Relaxed structures from a DFT study of Cr on Ag's site in Ag (Fm-3m)

They can include metastable forms and reference structures, such as a clean host or a free molecule. Learned potentials proposed many of the starting structures, and made any amorphous part.

A periodic cell (Ag107Cr, net moment 4.2 μB), relaxed in PBEsol:
108
Lattice="0 -12.1608 0 -12.1608 0 0 0 0 -12.1608" pbc="T T T"
Ag 0 -12.151 -12.151
Ag -10.143 -10.134 -12.151
Ag -2.017 -10.134 -12.151
Ag 0 -8.117 -12.151
Ag -10.143 -12.151 -10.134
Ag -2.017 -12.151 -10.134
Ag -8.108 -10.134 -10.134
Ag -4.053 -10.134 -10.134
Cr 0 -10.134 -10.134
Ag -10.143 -8.117 -10.134
Ag -6.08 -8.108 -10.134
Ag -2.017 -8.117 -10.134
Ag -8.108 -6.081 -10.134
Ag -4.053 -6.081 -10.134
Ag 0 -6.081 -10.134
Ag -10.135 -4.054 -10.134
Ag -6.08 -4.054 -10.134
Ag -2.026 -4.054 -10.134
Ag -8.108 -2.026 -10.134
Ag -4.053 -2.026 -10.134
Ag 0 -2.026 -10.134
Ag -6.08 0.001 -10.134
Ag 0 -12.151 -8.117
Ag -10.143 -10.134 -8.117
Ag -6.08 -10.134 -8.108
Ag -2.017 -10.134 -8.117
Ag -8.109 -8.108 -8.108
Ag -4.052 -8.108 -8.108
Ag 0 -8.117 -8.117
Ag -10.135 -6.082 -8.108
Ag -6.08 -6.081 -8.108
Ag -2.026 -6.082 -8.108
Ag -8.108 -4.054 -8.108
Ag -4.053 -4.054 -8.108
Ag 0 -4.054 -8.108
Ag -10.135 -2.025 -8.108
Ag -6.08 -2.026 -8.108
Ag -2.026 -2.025 -8.108
Ag -8.109 0.001 -8.108
Ag -4.052 0.001 -8.108
Ag -8.108 -10.134 -6.081
Ag -4.053 -10.134 -6.081
Ag 0 -10.134 -6.081
Ag -10.135 -8.108 -6.082
Ag -6.08 -8.108 -6.081
Ag -2.026 -8.108 -6.082
Ag -8.108 -6.081 -6.081
Ag -4.053 -6.081 -6.081
Ag 0 -6.081 -6.081
Ag -10.135 -4.054 -6.081
Ag -6.08 -4.054 -6.081
Ag -2.026 -4.054 -6.081
Ag -8.108 -2.026 -6.081
Ag -4.053 -2.026 -6.081
Ag 0 -2.026 -6.081
Ag -10.135 0.001 -6.082
Ag -6.08 0.001 -6.081
Ag -2.026 0.001 -6.082
Ag -10.135 -10.134 -4.054
Ag -6.08 -10.134 -4.054
Ag -2.026 -10.134 -4.054
Ag -8.108 -8.108 -4.054
Ag -4.053 -8.108 -4.054
Ag 0 -8.108 -4.054
Ag -10.135 -6.081 -4.054
Ag -6.08 -6.081 -4.054
Ag -2.026 -6.081 -4.054
Ag -8.108 -4.054 -4.054
Ag -4.053 -4.054 -4.054
Ag 0 -4.054 -4.054
Ag -10.135 -2.026 -4.054
Ag -6.08 -2.026 -4.054
Ag -2.026 -2.026 -4.054
Ag -8.108 0.001 -4.054
Ag -4.053 0.001 -4.054
Ag 0 0.001 -4.054
Ag -8.108 -10.134 -2.026
Ag -4.053 -10.134 -2.026
Ag 0 -10.134 -2.026
Ag -10.135 -8.108 -2.025
Ag -6.08 -8.108 -2.026
Ag -2.026 -8.108 -2.025
Ag -8.108 -6.081 -2.026
Ag -4.053 -6.081 -2.026
Ag 0 -6.081 -2.026
Ag -10.135 -4.054 -2.026
Ag -6.08 -4.054 -2.026
Ag -2.026 -4.054 -2.026
Ag -8.108 -2.026 -2.026
Ag -4.053 -2.026 -2.026
Ag 0 -2.026 -2.026
Ag -10.135 0.001 -2.025
Ag -6.08 0.001 -2.026
Ag -2.026 0.001 -2.025
Ag -6.08 -10.134 0.001
Ag -8.109 -8.108 0.001
Ag -4.052 -8.108 0.001
Ag -10.135 -6.082 0.001
Ag -6.08 -6.081 0.001
Ag -2.026 -6.082 0.001
Ag -8.108 -4.054 0.001
Ag -4.053 -4.054 0.001
Ag 0 -4.054 0.001
Ag -10.135 -2.025 0.001
Ag -6.08 -2.026 0.001
Ag -2.026 -2.025 0.001
Ag -8.109 0.001 0.001
Ag -4.052 0.001 0.001

A periodic cell (Ag107Cr, net moment 4.4 μB), relaxed in r2SCAN:
108
Lattice="0 -12.3141 0 -12.3141 0 0 0 0 -12.3141" pbc="T T T"
Ag 0 -12.308 -12.308
Ag -10.268 -10.262 -12.308
Ag -2.047 -10.262 -12.308
Ag 0 -8.215 -12.308
Ag -10.268 -12.308 -10.262
Ag -2.047 -12.308 -10.262
Ag -8.212 -10.262 -10.262
Ag -4.102 -10.262 -10.262
Cr 0 -10.262 -10.262
Ag -10.268 -8.215 -10.262
Ag -6.157 -8.21 -10.262
Ag -2.047 -8.215 -10.262
Ag -8.209 -6.157 -10.262
Ag -4.105 -6.157 -10.262
Ag 0 -6.16 -10.262
Ag -10.263 -4.105 -10.262
Ag -6.157 -4.105 -10.262
Ag -2.051 -4.105 -10.262
Ag -8.209 -2.052 -10.262
Ag -4.105 -2.052 -10.262
Ag 0 -2.05 -10.262
Ag -6.157 0.001 -10.262
Ag 0 -12.308 -8.215
Ag -10.268 -10.262 -8.215
Ag -6.157 -10.262 -8.21
Ag -2.047 -10.262 -8.215
Ag -8.21 -8.21 -8.21
Ag -4.104 -8.21 -8.21
Ag 0 -8.215 -8.215
Ag -10.262 -6.158 -8.21
Ag -6.157 -6.158 -8.21
Ag -2.052 -6.158 -8.21
Ag -8.21 -4.105 -8.21
Ag -4.104 -4.105 -8.21
Ag 0 -4.105 -8.21
Ag -10.262 -2.052 -8.21
Ag -6.157 -2.052 -8.21
Ag -2.052 -2.052 -8.21
Ag -8.21 0 -8.21
Ag -4.104 0 -8.21
Ag -8.209 -10.262 -6.157
Ag -4.105 -10.262 -6.157
Ag 0 -10.262 -6.16
Ag -10.262 -8.21 -6.158
Ag -6.157 -8.21 -6.158
Ag -2.052 -8.21 -6.158
Ag -8.21 -6.157 -6.157
Ag -4.104 -6.157 -6.157
Ag 0 -6.157 -6.157
Ag -10.262 -4.105 -6.158
Ag -6.157 -4.105 -6.157
Ag -2.052 -4.105 -6.158
Ag -8.21 -2.052 -6.157
Ag -4.104 -2.052 -6.157
Ag 0 -2.052 -6.157
Ag -10.262 0 -6.158
Ag -6.157 0 -6.158
Ag -2.052 0 -6.158
Ag -10.263 -10.262 -4.105
Ag -6.157 -10.262 -4.105
Ag -2.051 -10.262 -4.105
Ag -8.21 -8.21 -4.105
Ag -4.104 -8.21 -4.105
Ag 0 -8.21 -4.105
Ag -10.262 -6.158 -4.105
Ag -6.157 -6.157 -4.105
Ag -2.052 -6.158 -4.105
Ag -8.21 -4.105 -4.105
Ag -4.104 -4.105 -4.105
Ag 0 -4.105 -4.105
Ag -10.262 -2.052 -4.105
Ag -6.157 -2.052 -4.105
Ag -2.052 -2.052 -4.105
Ag -8.21 0 -4.105
Ag -4.104 0 -4.105
Ag 0 0.001 -4.105
Ag -8.209 -10.262 -2.052
Ag -4.105 -10.262 -2.052
Ag -10.262 -8.21 -2.052
Ag -6.157 -8.21 -2.052
Ag -2.052 -8.21 -2.052
Ag -8.21 -6.157 -2.052
Ag -4.104 -6.157 -2.052
Ag 0 -6.157 -2.052
Ag -10.262 -4.105 -2.052
Ag -6.157 -4.105 -2.052
Ag -2.052 -4.105 -2.052
Ag -8.21 -2.052 -2.052
Ag -4.104 -2.052 -2.052
Ag 0 -2.052 -2.052
Ag -10.262 0 -2.052
Ag -6.157 0 -2.052
Ag -2.052 0 -2.052
Ag 0 -10.262 -2.05
Ag -6.157 -10.262 0.001
Ag -8.21 -8.21 0
Ag -4.104 -8.21 0
Ag -10.262 -6.158 0
Ag -6.157 -6.158 0
Ag -2.052 -6.158 0
Ag -8.21 -4.105 0
Ag -4.104 -4.105 0
Ag 0 -4.105 0.001
Ag -10.262 -2.052 0
Ag -6.157 -2.052 0
Ag -2.052 -2.052 0
Ag -8.21 0 0
Ag -4.104 0 0

A periodic cell (Ag107Cr, net moment 4.4 μB), relaxed in RPBE:
108
Lattice="0 -12.6344 0 -12.6344 0 0 0 0 -12.6344" pbc="T T T"
Ag 0 -12.623 -12.623
Ag -10.54 -10.529 -12.623
Ag -6.317 -10.529 -12.633
Ag -2.094 -10.529 -12.623
Ag 0 -8.434 -12.623
Ag 0 -4.211 -12.633
Ag -10.54 -12.623 -10.529
Ag -6.317 -12.633 -10.529
Ag -2.094 -12.623 -10.529
Ag -8.426 -10.529 -10.529
Ag -4.209 -10.529 -10.529
Cr 0 -10.529 -10.529
Ag -10.54 -8.434 -10.529
Ag -6.317 -8.424 -10.529
Ag -2.094 -8.434 -10.529
Ag -8.424 -6.319 -10.529
Ag -4.21 -6.319 -10.529
Ag 0 -6.32 -10.529
Ag -10.53 -4.211 -10.529
Ag -6.317 -4.211 -10.529
Ag -2.104 -4.211 -10.529
Ag -8.424 -2.104 -10.529
Ag -4.21 -2.104 -10.529
Ag 0 -2.103 -10.529
Ag 0 -12.623 -8.434
Ag -10.54 -10.529 -8.434
Ag -6.317 -10.529 -8.424
Ag -2.094 -10.529 -8.434
Ag -8.425 -8.424 -8.424
Ag -4.21 -8.424 -8.424
Ag 0 -8.434 -8.434
Ag -10.53 -6.319 -8.424
Ag -6.317 -6.318 -8.424
Ag -2.105 -6.319 -8.424
Ag -8.424 -4.211 -8.424
Ag -4.211 -4.211 -8.424
Ag 0 -4.211 -8.424
Ag -10.53 -2.104 -8.424
Ag -6.317 -2.105 -8.424
Ag -2.105 -2.104 -8.424
Ag -8.425 0.001 -8.424
Ag -4.21 0.001 -8.424
Ag -8.424 -10.529 -6.319
Ag -4.21 -10.529 -6.319
Ag 0 -10.529 -6.32
Ag -10.53 -8.424 -6.319
Ag -6.317 -8.424 -6.318
Ag -2.105 -8.424 -6.319
Ag -8.424 -6.318 -6.318
Ag -4.211 -6.318 -6.318
Ag 0 -6.319 -6.319
Ag -10.529 -4.211 -6.318
Ag -6.317 -4.211 -6.318
Ag -2.105 -4.211 -6.318
Ag -8.424 -2.105 -6.318
Ag -4.211 -2.105 -6.318
Ag 0 -2.104 -6.319
Ag -10.53 0.001 -6.319
Ag -6.317 0.001 -6.318
Ag -2.105 0.001 -6.319
Ag 0 -12.633 -4.211
Ag -10.53 -10.529 -4.211
Ag -6.317 -10.529 -4.211
Ag -2.104 -10.529 -4.211
Ag -8.424 -8.424 -4.211
Ag -4.211 -8.424 -4.211
Ag 0 -8.424 -4.211
Ag -10.529 -6.318 -4.211
Ag -6.317 -6.318 -4.211
Ag -2.105 -6.318 -4.211
Ag -8.424 -4.211 -4.211
Ag -4.211 -4.211 -4.211
Ag 0 -4.211 -4.211
Ag -10.529 -2.105 -4.211
Ag -6.317 -2.105 -4.211
Ag -2.105 -2.105 -4.211
Ag -8.424 0.001 -4.211
Ag -4.211 0.001 -4.211
Ag -8.424 -10.529 -2.104
Ag -4.21 -10.529 -2.104
Ag 0 -10.529 -2.103
Ag -10.53 -8.424 -2.104
Ag -6.317 -8.424 -2.105
Ag -2.105 -8.424 -2.104
Ag -8.424 -6.318 -2.105
Ag -4.211 -6.318 -2.105
Ag 0 -6.319 -2.104
Ag -10.529 -4.211 -2.105
Ag -6.317 -4.211 -2.105
Ag -2.105 -4.211 -2.105
Ag -8.424 -2.105 -2.105
Ag -4.211 -2.105 -2.105
Ag 0 -2.104 -2.104
Ag -10.53 0.001 -2.104
Ag -6.317 0.001 -2.105
Ag -2.105 0.001 -2.104
Ag -8.425 -8.424 0.001
Ag -4.21 -8.424 0.001
Ag -10.53 -6.319 0.001
Ag -6.317 -6.318 0.001
Ag -2.105 -6.319 0.001
Ag -8.424 -4.211 0.001
Ag -4.211 -4.211 0.001
Ag -10.53 -2.104 0.001
Ag -6.317 -2.105 0.001
Ag -2.105 -2.104 0.001
Ag -8.425 0.001 0.001
Ag -4.21 0.001 0.001
